Relaxed structures from a DFT study of these cases:
- interstitial He in Al3Sc (Pm-3m)
- a neutral Al vacancy in Al3Sc (Pm-3m)
- He trapped at a vacancy of Al in Al3Sc (Pm-3m)
- a neutral Sc vacancy in Al3Sc (Pm-3m)
- He trapped at a vacancy of Sc in Al3Sc (Pm-3m)
- He migration by the interstitial mechanism in Al3Sc (Pm-3m)

They can include metastable forms, forms that only their symmetry keeps from distorting, and reference structures, such as a clean host or a free molecule. Many lattices were held, and may come from another functional. Learned potentials proposed many of the starting structures, and made any amorphous part.

A supercell (81 Al, 1 He and 27 Sc atoms), relaxed in r2SCAN:
109
Lattice="12.2605 0 0 0 12.2605 0 0 0 12.2605" pbc="T T T"
Sc 0.005 0.004 0.006
Sc 4.081 0.005 0.007
Sc 0.005 4.081 0.006
Sc 4.082 4.081 0.005
Sc 8.174 8.174 0.003
He 2.042 2.041 2.045
Al 4.252 2.043 2.042
Al 8.173 2.044 2.044
Al 12.091 2.043 2.043
Al 6.147 4.098 2.044
Al 10.2 4.099 2.044
Al 2.044 4.252 2.042
Al 4.099 6.146 2.044
Al 8.174 6.133 2.044
Al 12.249 6.146 2.044
Al 2.045 8.172 2.043
Al 6.133 8.173 2.044
Al 10.215 8.173 2.044
Al 4.099 10.199 2.044
Al 8.174 10.214 2.044
Al 12.248 10.199 2.044
Al 2.044 12.09 2.043
Al 6.147 12.247 2.044
Al 10.2 12.247 2.044
Sc 0.005 0.005 4.081
Sc 4.08 0.006 4.08
Al 6.146 2.043 4.1
Al 10.2 2.043 4.1
Sc 0.006 4.08 4.081
Sc 4.08 4.079 4.081
Sc 8.174 4.093 4.094
Al 2.044 6.146 4.101
Al 6.128 6.128 4.089
Al 10.219 6.128 4.089
Sc 4.093 8.172 4.093
Sc 8.174 8.174 4.085
Sc 12.255 8.172 4.093
Al 2.044 10.199 4.099
Al 6.128 10.218 4.09
Al 10.219 10.218 4.089
Sc 8.174 12.255 4.093
Al 2.043 2.042 4.254
Al 4.098 2.043 6.148
Al 8.174 2.043 6.133
Al 12.249 2.043 6.148
Al 2.044 4.097 6.148
Al 6.128 4.088 6.129
Al 10.219 4.088 6.129
Al -0.001 6.128 6.13
Al 4.09 6.128 6.13
Al 8.174 6.132 6.133
Al 2.044 8.173 6.133
Al 6.133 8.173 6.133
Al 10.216 8.174 6.133
Al -0.001 10.219 6.129
Al 4.089 10.219 6.129
Al 8.174 10.215 6.133
Al 2.044 12.248 6.147
Al 6.128 12.258 6.129
Al 10.219 12.258 6.129
Sc 8.174 0.002 8.174
Al 2.044 2.043 8.175
Al 6.133 2.043 8.174
Al 10.215 2.043 8.174
Sc 4.094 4.093 8.176
Sc 8.174 4.085 8.175
Sc 12.255 4.093 8.176
Al 2.044 6.133 8.174
Al 6.133 6.133 8.174
Al 10.215 6.132 8.174
Sc 0.002 8.174 8.174
Sc 4.085 8.174 8.175
Sc 8.175 8.174 8.174
Al 2.044 10.214 8.174
Al 6.133 10.215 8.174
Al 10.216 10.215 8.174
Sc 4.093 12.254 8.176
Sc 12.255 12.254 8.175
Al 4.099 2.043 10.202
Al 8.174 2.043 10.215
Al 12.249 2.043 10.201
Al 2.044 4.098 10.201
Al 6.129 4.089 10.219
Al 10.219 4.089 10.219
Al 4.09 6.129 10.219
Al 8.175 6.133 10.215
Al 12.259 6.129 10.219
Al 2.044 8.173 10.215
Al 6.133 8.174 10.215
Al 10.215 8.173 10.216
Al -0.001 10.218 10.219
Al 4.09 10.218 10.22
Al 8.174 10.215 10.216
Al 2.044 12.248 10.201
Al 6.129 12.258 10.22
Al 10.219 12.258 10.219
Al 2.044 2.043 12.097
Al 6.147 2.043 12.249
Al 10.2 2.043 12.248
Al 2.044 6.147 12.249
Al 2.044 10.199 12.248
Sc 8.174 4.093 12.255
Al 6.129 6.128 12.258
Al 10.219 6.129 12.258
Sc 4.094 8.173 12.255
Sc 12.255 8.173 12.255
Al 6.129 10.218 12.259
Al 10.219 10.218 12.259
Sc 8.174 12.254 12.255

A supercell (80 Al, 1 He and 27 Sc atoms), relaxed in r2SCAN:
108
Lattice="12.2605 0 0 0 12.2605 0 0 0 12.2605" pbc="T T T"
Sc 8.174 0.008 0
He 2.044 2.046 0.001
Al 6.098 2.044 0
Al 10.251 2.043 0
Sc 4.111 4.11 0.001
Sc 8.175 4.078 0
Sc 12.238 4.11 0
Al 2.044 6.098 0
Al 6.137 6.136 0
Al 10.212 6.136 0
Sc 0.008 8.175 0
Sc 4.078 8.174 0
Sc 8.174 8.174 0
Al 6.136 10.212 0
Al 10.212 10.212 0
Al 2.044 10.251 0
Sc 4.111 12.239 0
Sc 12.238 12.237 0.001
Al 2.044 0.003 2.045
Al 6.131 -0.001 2.046
Al 10.217 -0.001 2.046
Al 0.003 2.044 2.045
Al 4.085 2.044 2.046
Al 8.174 2.043 2.047
Al 2.044 4.085 2.045
Al 6.131 4.088 2.046
Al 10.217 4.088 2.046
Al -0.001 6.131 2.046
Al 4.088 6.131 2.046
Al 8.174 6.13 2.045
Al 2.043 8.174 2.047
Al 6.13 8.174 2.045
Al 10.217 8.174 2.045
Al -0.001 10.217 2.046
Al 4.088 10.217 2.045
Al 8.174 10.217 2.045
Sc 8.174 0 4.092
Al 2.044 2.044 4.103
Al 6.125 2.043 4.076
Al 10.223 2.043 4.076
Sc 4.089 4.089 4.094
Sc 8.174 4.087 4.092
Sc 12.259 4.089 4.094
Al 2.044 6.125 4.076
Al 6.13 6.13 4.086
Al 10.218 6.129 4.086
Sc 0 8.174 4.092
Sc 4.087 8.174 4.091
Sc 8.174 8.174 4.088
Al 2.043 10.223 4.076
Al 6.129 10.218 4.086
Al 10.218 10.218 4.086
Sc 4.089 12.258 4.094
Sc 12.259 12.259 4.094
Al 2.043 0.001 6.13
Al 6.126 0.002 6.131
Al 10.221 0.001 6.13
Al 0.001 2.043 6.13
Al 4.086 2.043 6.13
Al 8.174 2.043 6.131
Al 2.043 4.086 6.13
Al 6.126 4.085 6.13
Al 10.221 4.085 6.131
Al 0.002 6.126 6.131
Al 4.085 6.126 6.13
Al 8.174 6.131 6.131
Al 2.043 8.174 6.131
Al 6.131 8.174 6.131
Al 10.216 8.174 6.131
Al 0.002 10.221 6.13
Al 4.085 10.221 6.131
Al 8.174 10.216 6.131
Sc 8.174 0 8.169
Al 2.044 2.044 8.159
Al 6.125 2.043 8.185
Al 10.223 2.043 8.185
Sc 4.089 4.089 8.167
Sc 8.174 4.087 8.169
Sc 12.259 4.088 8.167
Al 2.044 6.125 8.185
Al 6.13 6.13 8.176
Al 10.218 6.129 8.176
Sc 0 8.174 8.169
Sc 4.087 8.174 8.17
Sc 8.174 8.174 8.173
Al 2.043 10.223 8.185
Al 6.129 10.218 8.176
Al 10.218 10.218 8.175
Sc 4.088 12.258 8.167
Sc 12.259 12.259 8.167
Al 2.043 0.004 10.216
Al 6.131 -0.001 10.215
Al 10.217 -0.001 10.216
Al 0.004 2.043 10.216
Al 4.085 2.044 10.216
Al 8.174 2.043 10.214
Al 2.044 4.085 10.216
Al 6.131 4.088 10.215
Al 10.217 4.088 10.216
Al -0.001 6.131 10.216
Al 4.088 6.131 10.216
Al 8.174 6.13 10.216
Al 2.043 8.174 10.214
Al 6.13 8.174 10.216
Al 10.217 8.174 10.216
Al -0.001 10.217 10.216
Al 4.088 10.217 10.216
Al 8.174 10.217 10.216

A supercell (81 Al, 1 He and 26 Sc atoms), relaxed in r2SCAN:
108
Lattice="12.2605 0 0 0 12.2605 0 0 0 12.2605" pbc="T T T"
Sc 4.099 -0.001 0
Sc 8.163 -0.001 0
Al 2.01 2.009 0.001
Al 6.131 2.046 -0.001
Al 10.25 2.007 0.001
Sc 0 4.096 0.001
Sc 4.092 4.092 0
Sc 8.169 4.092 0
Al 2.046 6.13 -0.001
Al 6.13 6.129 0
Al 10.215 6.13 0
Sc 0 8.166 0
Sc 4.093 8.168 0
Sc 8.168 8.168 -0.001
Al 2.012 10.25 0.002
Al 6.131 10.214 0
Al 10.248 10.25 -0.001
He -0.001 12.258 0.002
Al 2.011 0 2.008
Al 6.13 -0.001 2.046
Al 10.251 0 2.009
Al 0.001 2.007 2.006
Al 4.082 2.034 2.034
Al 8.18 2.034 2.034
Al 2.034 4.08 2.034
Al 6.13 4.082 2.044
Al 10.226 4.08 2.034
Al 0 6.13 2.045
Al 4.083 6.13 2.044
Al 8.178 6.13 2.044
Al 2.035 8.18 2.034
Al 6.13 8.176 2.044
Al 10.226 8.179 2.034
Al 4.082 10.225 2.034
Al 8.179 10.225 2.034
Al 0 10.255 2.004
Sc 4.092 -0.001 4.092
Sc 8.168 -0.001 4.091
Al 2.034 2.033 4.08
Al 6.13 2.043 4.083
Al 10.226 2.033 4.08
Sc 0 4.09 4.091
Sc 4.079 4.079 4.08
Sc 8.181 4.079 4.08
Al 2.043 6.13 4.083
Al 6.13 6.13 4.089
Al 10.217 6.13 4.082
Sc 0 8.169 4.09
Sc 4.079 8.18 4.08
Sc 8.181 8.181 4.079
Al 2.034 10.225 4.08
Al 6.13 10.215 4.083
Al 10.226 10.226 4.08
Sc 0 12.259 4.095
Al 2.045 0 6.13
Al 10.215 -0.001 6.13
Al 0.001 2.044 6.13
Al 4.082 2.043 6.13
Al 8.178 2.043 6.13
Al 2.043 4.082 6.13
Al 6.13 4.088 6.13
Al 10.217 4.082 6.13
Al 0 6.13 6.13
Al 4.089 6.129 6.13
Al 8.171 6.129 6.13
Al 2.043 8.176 6.13
Al 6.13 8.169 6.13
Al 10.217 8.176 6.13
Al 0 10.214 6.13
Al 4.083 10.216 6.13
Al 8.178 10.216 6.13
Al 6.13 12.259 6.13
Sc 4.092 -0.001 8.168
Sc 8.168 -0.001 8.168
Al 2.034 2.033 8.18
Al 6.13 2.043 8.177
Al 10.226 2.033 8.18
Sc -0.001 4.09 8.169
Sc 4.079 4.079 8.181
Sc 8.181 4.078 8.181
Al 2.043 6.129 8.177
Al 6.13 6.129 8.17
Al 10.217 6.129 8.177
Sc -0.001 8.169 8.17
Sc 4.079 8.18 8.181
Sc 8.181 8.18 8.181
Al 2.034 10.225 8.18
Al 6.13 10.216 8.177
Al 10.226 10.225 8.179
Sc 0 12.259 8.166
Al 6.131 0 10.214
Al 4.082 2.034 10.227
Al 8.18 2.034 10.226
Al 2.034 4.08 10.227
Al 6.13 4.082 10.216
Al 10.226 4.08 10.226
Al 0.001 6.13 10.216
Al 4.082 6.13 10.216
Al 8.178 6.13 10.216
Al 2.034 8.18 10.227
Al 6.13 8.176 10.216
Al 10.226 8.179 10.226
Al 4.081 10.226 10.226
Al 8.18 10.225 10.226
Al 2.011 0 10.254
Al 10.249 0 10.252
Al 0 2.006 10.254
Al 0.001 10.255 10.256
